Relaxed structures from a DFT study of interstitial H near the interface of amorphous HfO2 on amorphous SiO2

They can include metastable forms and reference structures, such as a clean host or a free molecule. Learned potentials proposed many of the starting structures, and made any amorphous part.

A periodic cell (HHf40O150Si35, charge -1), relaxed in r2SCAN:
226
Lattice="11 0 0 0 11 0 0 0 24.3671" pbc="T T T"
O 7.021 3.708 0.049
Si 7.968 2.386 0.182
Hf 8.033 7.36 0.163
Hf 3.323 10.783 0.211
O 1.208 3.268 0.552
O 0.814 8.756 0.599
O 6.992 1.278 0.913
Hf 4.321 7.61 0.896
O 9.285 2.811 1.071
O 1.647 0.292 1.242
Hf 10.582 4.611 1.162
O 6.236 8.012 1.204
O 9.026 8.732 1.395
Hf 10.815 10.448 1.413
O 8.703 5.845 1.505
Hf 7.244 10.104 1.473
O 3.981 0.916 1.858
O 3.463 9.306 1.856
O 8.975 0.161 1.967
Hf 2.223 2.115 2.07
O 0.646 5.866 2.271
O 4.133 3.396 2.521
O 3.429 6.72 2.459
Hf 5.633 1.975 2.715
O 0.126 1.355 2.859
O 5.825 10.816 2.927
O 7.357 3.032 2.972
O 0.181 9.157 3.007
Hf 9.215 1.895 3.11
O 9.802 4.127 3.22
Hf 1.61 7.643 3.207
Hf 7.888 4.99 3.252
O 7.508 9.13 3.283
O 1.467 3.443 3.398
Hf 9.313 8.291 3.401
Hf 3.719 10.467 3.494
O 5.968 5.516 3.642
Hf 4.002 5.11 3.682
O 2.517 1.009 3.902
O 8.157 0.6 4.348
Hf 0.373 4.989 4.333
O 8.349 6.682 4.342
O 10.907 7.11 4.38
O 2.748 8.77 4.435
O 5.327 1.717 4.636
O 2.175 5.988 4.57
Hf 6.665 10.089 4.852
Hf 1.115 1.973 5.005
O 9.997 2.33 5.148
O 4.678 10.182 5.208
O 3.87 3.897 5.311
O 9.245 9.11 5.287
O 7.645 4.441 5.456
O 6.139 8.168 5.464
O 4.454 6.304 5.566
O 0.28 0.165 5.678
O 1.27 3.882 5.809
Hf 6.52 6.218 5.764
O 10.167 5.307 6.016
Hf 9.189 0.335 6.066
Hf 4.107 8.386 6.141
Hf 9.825 7.314 6.198
Hf 4.456 2.225 6.376
O 2.414 1.654 6.612
Hf 9.092 3.604 6.604
Hf 2.748 5.164 6.585
O 7.277 10.654 6.689
O 8.367 1.825 7.126
O 8.06 6.838 7.063
O 0.459 8.049 7.094
O 2.759 9.713 7.309
Hf 0.809 10.101 7.252
O 4.866 0.576 7.52
O 3.148 7.029 7.452
O 5.927 2.893 7.619
O 9.803 10.307 7.727
O 3.422 3.707 7.924
O 5.068 8.777 7.899
O 10.966 3.076 7.966
O 1.233 5.515 7.992
O 5.851 5.811 8.001
Hf 6.765 0.941 8.272
Hf 1.78 2.241 8.499
O 8.779 4.279 8.491
O 0.855 0.475 8.702
Hf 1.641 7.419 8.769
Hf 7.799 6.084 8.944
Hf 3.956 10.373 8.95
Hf 5.096 4.034 9.246
Hf 10.811 4.648 9.229
O 9.8 6.522 9.259
Hf 4.889 7.409 9.345
H 8.057 10.064 9.269
O 3.306 1.306 9.483
O 8.421 1.333 9.632
O 0.382 8.923 9.555
O 3.151 8.493 9.653
O 5.89 10.589 9.662
Hf 9.916 10.73 9.742
O 6.946 7.648 9.785
O 3.828 5.791 9.924
O 5.931 2.276 10.091
O 1.366 3.525 10.242
O 6.832 4.718 10.181
O 1.097 6.238 10.45
Hf 7.957 3.013 10.599
O 9.844 3.759 10.907
Hf 10.447 7.652 10.944
Hf 7.148 9.442 10.851
O 3.95 3.642 11.01
O 9.238 9.272 11.038
O 10.71 0.927 11.087
O 5.137 8.402 11.245
O 3.776 10.608 11.294
Hf 4.21 1.663 11.363
Hf 2.577 5.067 11.441
Hf 0.253 2.587 11.856
O 8.994 6.57 11.88
O 7.307 10.942 12.1
Si 4.193 9.337 12.189
O 2.349 1.879 12.305
O 7.819 2.486 12.461
O 0.493 7.698 12.589
O 5.403 1.578 12.922
O 7.291 8.215 12.927
Si 6.976 1.213 13.027
O 1.019 4.35 12.97
O 3.473 5.915 12.988
O 2.964 8.683 13.021
Si 8.41 7.057 13.28
O 5.226 9.767 13.403
Si 1.842 1.419 13.805
O 0.311 1.896 13.752
O 1.979 10.85 14.007
O 7.709 5.885 14.15
Si 0.106 7.548 14.132
Si 6.194 8.675 14.082
O 9.502 7.784 14.247
O 9.639 4.169 14.272
Si 4.329 6.066 14.338
Si 0.243 4.544 14.424
O 5.373 7.321 14.36
Si 2.324 9.339 14.365
O 7.443 0.901 14.549
O 5.068 4.632 14.577
O 0.443 6.109 14.753
O 2.787 2.166 14.868
O 0.988 8.637 14.927
Si 8.396 4.787 15.128
O 7.068 9.358 15.268
O 3.401 9.295 15.572
O 7.221 3.825 15.732
O 3.493 6.325 15.726
Si 7.65 10.835 15.718
O 0.681 3.827 15.809
Si 5.603 3.925 15.937
O 4.951 2.467 16.236
Si 3.405 2.008 16.347
O 9.188 10.885 16.264
O 9.093 5.5 16.403
O 3.144 0.522 16.893
O 0.314 1.392 16.862
O 6.783 0.264 17.01
Si 3.36 9.947 17.043
Si 0.898 2.911 17.109
O 5.062 4.825 17.197
Si 4.237 6.235 17.17
O 2.503 2.913 17.351
O 5.402 7.337 17.395
Si 10.004 0.628 17.457
O 4.75 9.792 17.782
Si 8.955 5.717 17.985
O 2.329 9.127 17.984
O 9.148 1.782 18.244
Si 6.163 10.374 18.182
O 3.147 6.555 18.327
O 7.675 6.57 18.332
O 0.175 3.433 18.472
O 10.247 6.512 18.52
O 7.042 9.059 18.54
Si 6.468 7.543 18.595
O 10.376 10.554 18.616
O 8.729 4.314 18.744
Si 2.599 7.922 19.044
Si 9.697 3.08 19.061
O 5.984 0.288 19.48
O 1.231 7.59 19.77
Si 10.69 7.21 19.901
O 5.867 7.16 20.051
Si 9.888 10.184 20.121
O 3.624 8.431 20.208
O 9.872 8.573 20.237
O 8.411 10.751 20.438
Si 7.016 0.517 20.681
O 9.679 2.861 20.679
O 7.21 2.103 20.794
O 10.489 6.154 21.119
Si 4.698 7.586 21.086
O 10.889 10.88 21.192
Si 8.359 2.863 21.632
O 3.911 6.302 21.679
O 7.812 4.338 21.986
O 6.317 10.976 22.021
O 5.396 8.507 22.243
Si 0.412 0.336 22.648
O 0.975 1.876 22.588
O 5.197 4.252 22.626
Si 10.651 6.582 22.68
O 1.014 7.519 22.655
O 2.584 4.125 22.755
Si 3.865 5.159 22.849
O 8.533 2.057 23.043
Si 6.136 9.734 23.008
O 1.717 10.292 22.957
Si 6.684 4.65 23.124
O 9.405 7.453 23.147
Si 1.971 2.808 23.494
O 6.773 6.181 23.537
Si 1.581 8.697 23.572
O 10.755 5.33 23.709
O 3.184 8.628 23.839
O 7.507 9.347 23.774
O 10.435 0.045 23.869
O 3.118 1.801 24.044
O 3.923 5.931 24.258
O 5.276 10.272 24.29

A periodic cell (HHf40O150Si35, charge +1), relaxed in r2SCAN:
226
Lattice="11 0 0 0 11 0 0 0 24.3671" pbc="T T T"
O 7.03 3.71 0.084
Hf 8.044 7.374 0.138
Si 7.985 2.392 0.19
Hf 3.31 10.774 0.22
O 1.205 3.284 0.56
O 0.801 8.728 0.55
O 7.017 1.276 0.941
Hf 4.342 7.615 0.894
O 9.305 2.822 1.08
Hf 10.609 4.635 1.139
O 6.254 8.03 1.233
O 1.628 0.277 1.273
Hf 10.813 10.39 1.34
O 9.042 8.739 1.397
O 8.73 5.853 1.485
Hf 7.257 10.096 1.476
O 3.984 0.903 1.868
O 3.416 9.282 1.884
O 9.023 0.16 1.975
Hf 2.231 2.118 2.054
O 0.673 5.891 2.275
O 4.183 3.391 2.514
O 3.457 6.714 2.47
Hf 5.661 1.968 2.689
O 0.181 1.464 2.924
O 5.821 10.799 2.928
O 7.378 3.038 2.975
O 0.213 9.155 2.99
Hf 9.246 1.904 3.086
O 9.827 4.151 3.225
Hf 7.911 4.991 3.192
Hf 1.641 7.654 3.191
O 7.543 9.16 3.308
O 1.564 3.502 3.403
Hf 9.342 8.31 3.399
Hf 3.72 10.473 3.494
O 5.983 5.52 3.629
Hf 4.007 5.092 3.66
O 2.55 1.026 3.92
O 8.164 0.615 4.347
Hf 0.407 5.01 4.313
O 8.346 6.693 4.328
O 10.921 7.122 4.385
O 2.761 8.761 4.477
O 5.369 1.694 4.633
O 2.204 6.002 4.594
Hf 6.658 10.133 4.841
Hf 1.117 1.993 4.97
O 9.997 2.334 5.158
O 4.666 10.205 5.237
O 3.896 3.897 5.329
O 9.289 9.121 5.307
O 7.655 4.447 5.433
O 6.142 8.201 5.458
O 4.485 6.309 5.568
O 0.276 0.175 5.671
Hf 6.549 6.237 5.665
O 1.281 3.884 5.819
Hf 9.194 0.358 6.046
O 10.199 5.319 6.015
Hf 4.122 8.373 6.103
Hf 9.821 7.312 6.19
Hf 4.442 2.198 6.323
Hf 9.107 3.649 6.546
O 2.428 1.64 6.605
Hf 2.762 5.167 6.577
O 7.283 10.685 6.694
O 8.375 1.867 7.112
O 8.048 6.801 7.053
O 0.454 8.031 7.121
Hf 0.771 10.075 7.213
O 2.736 9.719 7.349
O 3.185 7.039 7.472
O 4.897 0.582 7.596
O 5.914 2.925 7.563
O 9.775 10.326 7.757
O 3.412 3.689 7.94
O 5.081 8.803 7.914
O 10.99 3.057 7.996
O 1.256 5.516 8.021
O 5.812 5.778 8.076
Hf 6.809 1.093 8.197
Hf 1.806 2.266 8.475
O 8.799 4.26 8.464
O 0.88 0.456 8.677
H 6.319 9.636 8.679
Hf 1.662 7.414 8.782
Hf 7.785 6.028 8.928
Hf 3.886 10.369 8.9
Hf 5.098 4.018 9.227
Hf 10.818 4.639 9.23
O 9.775 6.493 9.288
Hf 4.875 7.361 9.334
O 6.344 10.285 9.433
O 3.269 1.274 9.517
O 8.456 1.183 9.614
O 0.416 8.937 9.58
O 3.174 8.494 9.675
Hf 10.084 10.816 9.73
O 6.937 7.618 9.765
O 3.792 5.78 9.92
O 5.958 2.162 10.016
O 6.864 4.622 10.184
O 1.38 3.542 10.265
O 1.079 6.272 10.491
Hf 7.977 2.928 10.594
O 9.106 9.279 10.72
O 9.831 3.721 10.898
Hf 10.441 7.663 10.915
O 3.996 3.641 11.006
O 10.823 0.913 11.136
Hf 7.144 9.209 11.127
O 4.027 10.568 11.185
O 5.149 8.274 11.296
Hf 4.173 1.674 11.389
Hf 2.584 5.062 11.454
Hf 0.268 2.626 11.891
O 8.948 6.698 11.924
O 7.226 10.917 12.034
Si 4.223 9.295 12.175
O 2.358 1.861 12.327
O 7.824 2.422 12.445
O 0.384 7.867 12.598
O 5.387 1.576 12.921
Si 6.947 1.173 13.019
O 1.042 4.353 12.963
O 3.471 5.91 13.001
O 2.937 8.74 12.97
O 7.29 8.228 13.068
Si 8.428 7.058 13.39
O 5.241 9.728 13.399
Si 1.839 1.433 13.845
O 0.315 1.927 13.77
O 1.957 10.862 14.014
O 9.657 4.163 14.243
O 7.724 5.864 14.201
Si 0.102 7.6 14.157
Si 6.136 8.661 14.213
Si 0.256 4.556 14.426
Si 4.306 6.021 14.374
O 5.347 7.289 14.408
O 9.498 7.801 14.353
Si 2.34 9.36 14.364
O 7.425 0.819 14.517
O 5.063 4.598 14.588
O 0.457 6.132 14.677
O 2.795 2.184 14.882
O 1.031 8.637 14.955
Si 8.417 4.734 15.152
O 7.008 9.356 15.377
O 3.455 9.316 15.533
O 7.224 3.777 15.723
O 3.459 6.276 15.748
O 0.709 3.868 15.809
Si 7.643 10.841 15.765
Si 5.607 3.899 15.956
O 4.941 2.449 16.269
O 9.19 10.915 16.259
Si 3.389 2.003 16.376
O 9.153 5.399 16.421
O 3.078 0.51 16.875
O 0.294 1.44 16.856
Si 3.37 9.943 17.027
O 6.811 0.317 17.056
Si 0.89 2.95 17.123
O 5.091 4.83 17.201
Si 4.206 6.203 17.198
O 2.495 2.922 17.371
O 5.305 7.372 17.429
Si 9.993 0.668 17.463
O 4.76 9.862 17.763
O 2.366 9.063 17.932
Si 8.933 5.723 17.982
O 9.139 1.825 18.248
O 7.615 6.574 18.161
Si 6.17 10.404 18.209
O 3.102 6.476 18.351
O 0.152 3.488 18.468
O 10.193 6.567 18.512
O 7.027 9.066 18.533
Si 6.445 7.55 18.568
O 10.36 10.583 18.61
O 8.704 4.359 18.808
Si 2.599 7.882 19.031
Si 9.685 3.117 19.077
O 5.981 0.291 19.521
O 1.214 7.616 19.752
Si 10.673 7.24 19.89
O 5.913 7.146 20.049
Si 9.886 10.21 20.119
O 3.646 8.392 20.176
O 9.864 8.602 20.248
O 8.417 10.781 20.462
Si 7.019 0.54 20.711
O 9.686 2.873 20.694
O 7.208 2.128 20.817
O 10.478 6.169 21.099
Si 4.728 7.575 21.069
O 10.917 10.9 21.167
Si 8.369 2.878 21.646
O 3.948 6.298 21.687
O 7.833 4.351 22.027
O 6.326 0.007 22.062
O 5.407 8.518 22.228
Si 0.432 0.349 22.62
O 0.996 1.886 22.589
O 1.04 7.517 22.612
O 5.209 4.242 22.659
Si 10.669 6.589 22.653
O 2.6 4.132 22.771
Si 3.884 5.162 22.857
Si 6.131 9.742 23.011
O 1.735 10.301 22.954
O 8.543 2.062 23.057
O 9.431 7.462 23.149
Si 6.692 4.649 23.151
Si 1.974 2.823 23.5
Si 1.598 8.69 23.535
O 6.768 6.183 23.569
O 10.784 5.345 23.695
O 10.444 0.047 23.835
O 3.192 8.633 23.847
O 7.505 9.352 23.785
O 3.096 1.813 24.108
O 3.935 5.942 24.268
O 5.266 10.255 24.309

A periodic cell (HHf40O150Si35, charge -1), relaxed in r2SCAN:
226
Lattice="11 0 0 0 11 0 0 0 24.3671" pbc="T T T"
O 7.065 3.655 0.079
Si 8.041 2.344 0.193
Hf 8.074 7.332 0.188
Hf 3.373 10.765 0.22
O 1.266 3.253 0.559
O 0.861 8.739 0.623
O 7.087 1.205 0.882
Hf 4.37 7.597 0.903
O 9.347 2.778 1.089
Hf 10.628 4.571 1.174
O 6.285 8.002 1.241
O 1.707 0.264 1.283
O 8.74 5.741 1.431
O 9.069 8.663 1.447
Hf 7.313 10.087 1.489
Hf 10.879 10.425 1.454
O 4.046 0.896 1.861
O 3.55 9.298 1.855
O 9.043 0.117 2.053
Hf 2.28 2.114 2.086
O 0.607 5.899 2.318
O 4.151 3.366 2.495
O 3.455 6.704 2.454
Hf 5.663 1.962 2.763
O 0.195 1.395 2.864
O 5.938 10.848 2.946
O 7.425 2.936 2.989
O 0.216 9.113 3.035
Hf 9.271 1.843 3.192
O 9.835 4.099 3.232
Hf 7.923 4.926 3.157
Hf 1.648 7.614 3.231
O 7.596 9.141 3.319
O 1.51 3.477 3.381
Hf 9.365 8.269 3.483
Hf 3.79 10.462 3.49
O 5.995 5.417 3.582
Hf 4.007 5.067 3.667
O 2.587 1.012 3.929
O 8.365 6.607 4.231
Hf 0.364 5 4.363
O 2.804 8.77 4.412
O 8.319 0.559 4.514
O 10.959 7.136 4.527
O 2.2 5.99 4.562
O 5.304 1.732 4.674
Hf 6.779 10.083 4.883
Hf 1.105 1.978 4.962
O 4.801 10.116 5.144
O 10.052 2.366 5.191
O 3.784 3.834 5.253
O 0.252 0.064 5.359
O 7.681 4.372 5.435
O 6.255 8.112 5.415
O 9.237 9.033 5.44
O 4.538 6.202 5.544
Hf 6.614 6.16 5.668
O 1.261 3.884 5.805
O 10.155 5.309 6.051
Hf 4.251 8.297 6.062
Hf 9.284 0.218 6.288
Hf 4.35 2.241 6.411
Hf 9.937 7.322 6.367
Hf 9.118 3.582 6.596
Hf 2.742 5.161 6.58
O 2.255 1.485 6.673
O 7.308 10.614 6.755
Hf 1.257 10.307 6.897
O 8.083 6.77 7.032
O 3.066 9.663 7.011
O 0.519 8.376 7.14
O 8.362 1.81 7.17
O 3.174 7.039 7.42
O 4.878 0.559 7.47
O 5.888 2.875 7.592
O 10.79 0.522 7.812
O 3.457 3.767 7.844
O 1.156 5.692 7.891
O 5.156 8.729 7.854
O 0.074 3.136 8.006
O 5.85 5.774 8.037
H 9.156 9.928 8.034
Hf 6.738 0.973 8.229
O 8.814 4.242 8.514
Hf 1.552 1.884 8.748
Hf 1.641 7.533 8.739
Hf 3.904 10.402 8.84
O 1.903 10.863 8.772
Hf 7.764 6.032 8.924
O 9.787 6.571 9.147
Hf 5.064 3.987 9.22
Hf 10.881 4.7 9.182
Hf 4.908 7.398 9.27
O 3.483 1.601 9.461
O 3.177 8.516 9.581
O 6.064 10.5 9.591
Hf 10.095 10.717 9.579
O 8.467 1.088 9.675
O 0.318 8.972 9.668
O 6.937 7.603 9.804
O 3.801 5.793 9.877
O 6.023 2.224 10.056
O 6.851 4.638 10.161
O 1.44 3.642 10.268
O 0.265 1.207 10.376
O 1.062 6.321 10.416
Hf 7.998 2.937 10.499
O 9.031 9.291 10.694
O 9.866 3.75 10.863
Hf 10.345 7.661 10.874
Hf 7.021 9.395 10.943
O 4.059 3.714 11.102
O 5.086 8.373 11.238
O 3.83 10.647 11.22
Hf 4.247 1.717 11.369
Hf 2.626 5.117 11.376
Hf 0.298 2.671 11.777
O 8.916 6.605 11.892
Si 4.138 9.352 12.134
O 7.34 10.868 12.195
O 2.382 1.896 12.285
O 7.948 2.41 12.371
O 0.34 7.851 12.545
O 5.492 1.621 12.902
Si 7.049 1.212 13.02
O 0.958 4.304 12.956
O 3.405 5.953 13.002
O 7.211 8.211 12.959
O 2.904 8.692 12.955
Si 8.342 7.062 13.307
O 5.157 9.774 13.366
O 0.234 1.733 13.544
Si 1.799 1.389 13.733
O 1.995 10.836 13.964
Si 0.027 7.603 14.091
Si 6.111 8.703 14.102
O 9.576 4.164 14.241
O 7.659 5.893 14.188
Si 4.266 6.081 14.348
O 9.424 7.811 14.272
Si 2.3 9.322 14.332
Si 0.17 4.568 14.387
O 5.301 7.347 14.395
O 7.494 0.959 14.566
O 5.02 4.652 14.564
O 0.381 6.139 14.646
O 2.645 2.177 14.848
O 0.955 8.643 14.902
Si 8.351 4.769 15.135
O 6.985 9.419 15.265
O 3.375 9.274 15.544
O 7.163 3.813 15.723
O 3.428 6.31 15.74
Si 7.623 10.872 15.729
O 0.622 3.839 15.755
Si 5.542 3.921 15.916
O 4.856 2.47 16.181
Si 3.312 2.004 16.307
O 9.152 10.854 16.302
O 9.102 5.43 16.408
O 3.051 0.509 16.834
O 0.243 1.418 16.827
O 6.76 0.322 17.016
Si 3.329 9.942 17.014
Si 0.829 2.935 17.07
O 5.029 4.823 17.186
Si 4.182 6.22 17.179
O 2.432 2.918 17.323
O 5.309 7.362 17.408
Si 9.968 0.635 17.473
O 4.723 9.865 17.75
Si 8.916 5.716 17.978
O 2.338 9.092 17.969
O 9.103 1.793 18.245
O 7.627 6.598 18.195
Si 6.138 10.415 18.179
O 3.095 6.506 18.346
O 0.101 3.478 18.419
O 10.194 6.514 18.541
O 6.999 9.078 18.505
Si 6.433 7.559 18.558
O 10.394 10.591 18.641
O 8.658 4.335 18.771
Si 2.59 7.898 19.049
Si 9.646 3.101 19.05
O 5.978 0.302 19.497
O 1.208 7.606 19.765
Si 10.672 7.21 19.914
O 5.896 7.151 20.032
Si 9.893 10.19 20.139
O 3.637 8.39 20.201
O 9.858 8.579 20.239
O 8.412 10.758 20.42
Si 7.021 0.519 20.694
O 9.681 2.874 20.664
O 7.218 2.103 20.827
O 10.506 6.151 21.131
Si 4.728 7.561 21.081
O 10.881 10.865 21.233
Si 8.383 2.862 21.648
O 3.961 6.266 21.674
O 7.837 4.332 22.023
O 6.347 10.951 22.032
O 5.435 8.482 22.232
O 0.996 1.855 22.608
Si 0.429 0.318 22.683
O 2.621 4.097 22.749
O 5.229 4.219 22.668
Si 10.692 6.555 22.698
O 1.045 7.506 22.668
Si 3.899 5.135 22.859
O 8.606 2.05 23.043
Si 6.179 9.703 23.014
O 1.737 10.274 22.973
Si 6.713 4.62 23.173
O 9.439 7.416 23.168
Si 2.01 2.785 23.498
O 6.781 6.15 23.595
Si 1.617 8.68 23.59
O 10.823 5.301 23.718
O 3.221 8.614 23.845
O 7.551 9.313 23.779
O 10.468 0.028 23.919
O 3.155 1.772 24.04
O 3.936 5.922 24.259
O 5.315 10.233 24.291

A periodic cell (HHf40O150Si35, charge +1), relaxed in HSE06:
226
Lattice="11 0 0 0 11 0 0 0 24.3671" pbc="T T T"
O 7.01 3.679 0.08
Hf 8.025 7.357 0.144
Si 7.978 2.374 0.185
Hf 3.324 10.766 0.204
O 1.183 3.272 0.557
O 0.832 8.728 0.62
O 7.02 1.26 0.939
Hf 4.335 7.597 0.875
O 9.289 2.808 1.084
Hf 10.579 4.613 1.136
O 6.241 8.03 1.22
O 1.667 0.251 1.306
O 9.006 8.707 1.42
Hf 10.832 10.419 1.406
O 8.715 5.824 1.489
Hf 7.253 10.082 1.473
O 3.486 9.296 1.842
O 3.992 0.914 1.856
O 9.004 0.136 2.001
Hf 2.231 2.112 2.047
O 0.645 5.865 2.285
O 4.158 3.387 2.521
O 3.43 6.712 2.451
Hf 5.648 1.966 2.686
O 0.149 1.38 2.899
O 5.821 10.812 2.918
O 7.372 3.014 2.981
O 0.174 9.126 3.015
Hf 9.231 1.877 3.104
O 9.809 4.125 3.229
Hf 7.901 4.964 3.191
Hf 1.583 7.606 3.159
O 7.517 9.159 3.324
O 1.5 3.453 3.402
Hf 9.305 8.294 3.424
Hf 3.71 10.476 3.453
O 5.979 5.509 3.613
Hf 4.004 5.101 3.651
O 2.544 1.029 3.907
Hf 0.388 4.976 4.328
O 8.31 6.675 4.322
O 8.163 0.594 4.387
O 10.894 7.088 4.396
O 2.744 8.744 4.412
O 5.368 1.678 4.631
O 2.186 5.986 4.579
Hf 6.637 10.152 4.829
Hf 1.121 1.973 4.984
O 9.999 2.316 5.164
O 4.639 10.182 5.192
O 3.898 3.896 5.316
O 9.287 9.082 5.335
O 7.634 4.435 5.439
O 6.102 8.206 5.445
O 4.474 6.301 5.524
Hf 6.558 6.25 5.645
O 0.289 0.163 5.696
O 1.294 3.877 5.817
O 10.176 5.286 6.025
Hf 4.047 8.356 6.007
Hf 9.206 0.301 6.082
Hf 9.855 7.293 6.225
Hf 4.457 2.209 6.324
O 2.437 1.643 6.614
Hf 9.069 3.61 6.551
Hf 2.779 5.16 6.568
O 7.276 10.598 6.73
O 8.043 6.81 7.046
O 8.369 1.811 7.132
O 0.503 8.047 7.112
Hf 0.859 10.093 7.242
O 2.815 9.677 7.342
O 4.893 0.572 7.541
O 3.258 7.031 7.479
O 5.922 2.892 7.587
H 6.093 9.111 7.633
O 5.197 8.784 7.816
O 9.839 10.314 7.772
O 3.435 3.699 7.937
O 0.029 3.054 8.012
O 1.285 5.543 7.999
O 5.831 5.774 8.099
Hf 6.778 1.017 8.242
Hf 1.841 2.271 8.496
O 8.817 4.262 8.457
O 0.933 0.464 8.701
Hf 1.708 7.43 8.769
Hf 7.804 6.037 8.936
Hf 4.015 10.418 8.977
Hf 5.131 4.006 9.24
Hf 10.844 4.648 9.214
O 9.809 6.512 9.221
Hf 4.903 7.339 9.374
O 3.342 1.297 9.53
O 8.448 1.131 9.635
O 3.264 8.525 9.607
O 0.468 8.943 9.575
O 6.087 10.424 9.562
Hf 10.113 10.821 9.738
O 6.931 7.63 9.755
O 5.992 2.208 10.038
O 3.831 5.796 9.966
O 6.897 4.63 10.183
O 1.401 3.56 10.271
O 1.105 6.287 10.466
Hf 7.999 2.92 10.583
O 9.082 9.281 10.639
O 9.856 3.727 10.868
Hf 10.434 7.678 10.876
O 4.005 3.648 11.016
Hf 7.073 9.35 11.002
O 10.843 0.936 11.135
O 5.135 8.322 11.3
O 3.931 10.594 11.267
Hf 4.197 1.688 11.435
Hf 2.597 5.07 11.48
O 8.966 6.657 11.847
Hf 0.28 2.646 11.896
O 7.338 10.904 12.131
Si 4.205 9.311 12.216
O 2.374 1.905 12.356
O 7.887 2.431 12.437
O 0.374 7.864 12.561
O 5.464 1.583 12.913
Si 7.025 1.19 13.048
O 1.045 4.373 12.972
O 3.498 5.917 13.015
O 7.277 8.213 12.961
O 2.935 8.724 13.01
Si 8.405 7.044 13.289
O 5.242 9.741 13.413
O 0.322 1.961 13.778
Si 1.833 1.442 13.854
O 1.917 10.867 13.967
O 7.719 5.845 14.11
Si 0.07 7.604 14.116
Si 6.194 8.669 14.15
O 9.667 4.183 14.276
O 9.465 7.778 14.27
Si 0.261 4.576 14.44
Si 4.342 6.052 14.382
O 5.386 7.313 14.406
Si 2.288 9.375 14.365
O 7.483 0.892 14.562
O 5.075 4.619 14.602
O 0.456 6.154 14.666
O 2.802 2.138 14.913
O 0.962 8.664 14.924
Si 8.408 4.781 15.132
O 7.093 9.372 15.29
O 3.37 9.36 15.554
O 7.233 3.82 15.729
Si 7.7 10.842 15.748
O 0.721 3.896 15.826
O 3.506 6.314 15.759
Si 5.617 3.913 15.963
O 4.959 2.46 16.263
O 9.241 10.904 16.264
Si 3.412 2.011 16.403
O 9.097 5.518 16.389
O 0.328 1.452 16.851
O 6.851 0.27 17.04
O 3.122 0.539 16.963
Si 0.915 2.962 17.127
Si 3.365 9.962 17.051
O 5.085 4.818 17.215
Si 4.24 6.212 17.21
O 2.517 2.951 17.371
Si 10.039 0.667 17.462
O 5.381 7.33 17.452
O 4.795 9.811 17.696
Si 8.965 5.739 17.975
O 2.377 9.101 17.988
O 9.173 1.812 18.24
Si 6.18 10.378 18.185
O 7.685 6.591 18.304
O 3.135 6.513 18.351
O 0.183 3.47 18.485
O 10.257 6.533 18.506
Si 6.474 7.538 18.623
O 7.029 9.057 18.572
O 10.421 10.6 18.62
O 8.738 4.339 18.73
Si 9.704 3.109 19.063
Si 2.619 7.897 19.054
O 5.976 0.294 19.476
O 1.243 7.601 19.776
Si 10.7 7.23 19.885
O 5.911 7.137 20.087
Si 9.903 10.203 20.106
O 3.658 8.397 20.206
O 9.887 8.595 20.211
O 8.426 10.774 20.404
Si 7.022 0.514 20.665
O 9.662 2.888 20.681
O 7.2 2.097 20.816
O 10.486 6.177 21.105
Si 4.721 7.557 21.096
O 10.888 10.874 21.209
Si 8.35 2.865 21.637
O 3.931 6.276 21.688
O 7.795 4.328 22.021
O 6.339 10.939 21.999
O 5.399 8.474 22.273
O 0.98 1.866 22.596
Si 0.415 0.331 22.652
O 5.185 4.221 22.666
Si 10.646 6.587 22.662
O 1.002 7.528 22.66
O 2.579 4.114 22.767
Si 3.862 5.142 22.855
Si 6.138 9.721 22.998
O 1.718 10.288 22.986
O 8.541 2.06 23.052
O 9.396 7.445 23.143
Si 6.667 4.623 23.155
Si 1.952 2.811 23.501
O 6.75 6.147 23.597
Si 1.582 8.687 23.579
O 10.757 5.343 23.703
O 3.182 8.624 23.845
O 7.502 9.339 23.788
O 10.455 0.04 23.889
O 3.071 1.812 24.121
O 3.908 5.921 24.262
O 5.272 10.283 24.267
